Relaxed structures from a DFT study of H on Se's site in free-standing monolayer 1T-ZrSe2

They can include metastable forms and reference structures, such as a clean host or a free molecule. Learned potentials proposed many of the starting structures, and made any amorphous part.

A slab (HSe71Zr36, net moment 1 μB), relaxed in rev-vdW-DF2:
108
Lattice="22.6628 0 0 -11.3314 19.6266 0 0 0 19" pbc="T T F"
Se 1.938 1.061 7.758
Se 20.725 1.062 7.759
Se 0 4.418 7.758
Se 5.701 1.111 7.933
Se 16.963 1.111 7.934
Se 3.817 4.384 7.865
Se 18.846 4.385 7.867
Se -1.925 7.652 7.934
Se 1.925 7.651 7.933
Se -7.555 17.405 7.935
Se 7.557 17.405 7.935
Se 11.332 17.399 7.868
Se 9.451 1.109 8
Se 13.213 1.11 8.001
Se 7.558 4.376 8.014
Se 11.332 4.377 8.03
Se 15.105 4.377 8.016
Se 5.68 7.627 8.014
Se 16.982 7.628 8.016
Se -3.798 10.9 8.002
Se 0 10.907 7.966
Se 3.799 10.9 8
Se 7.568 10.896 8.031
Se 15.095 10.897 8.032
Se -5.679 14.158 8.002
Se -1.893 14.172 7.99
Se 1.893 14.172 7.989
Se 5.68 14.159 8.002
Se 9.455 14.164 8.017
Se 13.208 14.165 8.017
Se -3.774 17.444 7.967
Se 3.775 17.444 7.967
Se 0 17.45 7.99
Se 9.448 7.635 8.062
Se 13.216 7.635 8.063
Se 11.332 10.9 8.064
Zr 1.92 3.289 9.256
Zr 20.743 3.288 9.257
Zr 11.333 19.592 9.258
Zr 3.772 0.004 9.434
Zr 18.893 0.005 9.435
Zr 0.001 6.535 9.433
Zr 1.881 9.815 9.549
Zr 5.676 3.255 9.562
Zr 9.447 3.272 9.606
Zr 13.216 3.272 9.608
Zr 16.986 3.257 9.562
Zr 7.549 6.538 9.63
Zr 11.332 6.546 9.649
Zr 15.114 6.54 9.632
Zr -3.769 6.558 9.564
Zr 3.771 6.559 9.562
Zr -5.669 9.816 9.608
Zr -1.881 9.814 9.551
Zr 5.669 9.816 9.607
Zr 9.446 9.811 9.649
Zr -7.553 13.08 9.61
Zr -3.775 13.085 9.577
Zr 0.001 13.086 9.57
Zr 3.776 13.085 9.576
Zr 7.554 13.081 9.608
Zr 11.331 13.091 9.634
Zr -9.426 16.353 9.564
Zr -5.661 16.361 9.551
Zr -1.887 16.354 9.57
Zr 1.887 16.354 9.57
Zr 5.661 16.361 9.552
Zr 9.425 16.355 9.564
Zr -3.778 19.619 9.551
Zr 0.001 19.625 9.575
Zr 3.78 19.619 9.552
Zr 13.216 9.812 9.65
H 0 2.18 9.909
Se 3.626 2.194 11.007
Se 19.038 2.194 11.008
Se -1.824 5.313 11.007
Se 1.824 5.312 11.007
Se -9.53 18.663 11.008
Se 9.531 18.662 11.009
Se 0.001 8.659 11.093
Se -1.884 11.979 11.149
Se 1.885 11.979 11.148
Se -3.787 15.276 11.149
Se 3.788 15.275 11.149
Se -1.903 18.54 11.148
Se 1.903 18.54 11.148
Se -5.721 18.568 11.094
Se 5.721 18.568 11.095
Se 7.508 2.169 11.163
Se 11.331 2.168 11.181
Se 15.155 2.169 11.164
Se 5.62 5.425 11.154
Se 9.429 5.435 11.209
Se 13.233 5.436 11.211
Se 17.043 5.425 11.155
Se -3.743 8.689 11.164
Se 3.744 8.688 11.163
Se 7.533 8.718 11.21
Se 11.331 8.722 11.242
Se 15.13 8.719 11.211
Se -5.655 12 11.183
Se 5.655 11.999 11.182
Se 9.436 12.013 11.212
Se 13.227 12.013 11.212
Se -7.567 15.311 11.165
Se 0.001 15.265 11.158
Se 7.568 15.311 11.165
Se 11.332 15.318 11.157
